Relaxed structures: Cu6Sn5 with Au on 6 of 12 Cu sites and Bi on 3 of 10 Sn sites

The cell and atoms relaxed within their starting symmetry. The learned potential PET-MAD chose the sites of any additives.

The crystal (Au6Bi3Cu6Sn7), relaxed in r2SCAN:
22
Lattice="6.8937 0.0151 -0.0154 2.7207 6.3539 0.0258 1.2882 0.9218 10.4594" pbc="T T T"
Au 6.831 0.072 0.394
Bi 5.226 4.94 0.433
Cu 1.938 1.411 1.37
Sn 8.346 4.124 1.569
Au 3.926 2.875 2.347
Sn 6.42 1.557 2.789
Cu 3.738 5.601 2.805
Cu 6.039 4.274 3.124
Sn 3.105 0.604 3.705
Au 8.212 5.495 4.145
Sn 3.764 4.08 4.995
Cu 7.533 0.489 5.161
Sn 7.136 3.247 5.43
Au 2.702 1.791 6.218
Sn 7.808 6.651 6.693
Cu 4.893 2.973 7.208
Cu 7.154 1.71 7.595
Sn 4.494 5.76 7.564
Au 6.883 4.437 8.107
Bi 2.5 2.981 8.986
Au 9.14 5.913 9.193
Bi 5.67 2.414 10.067
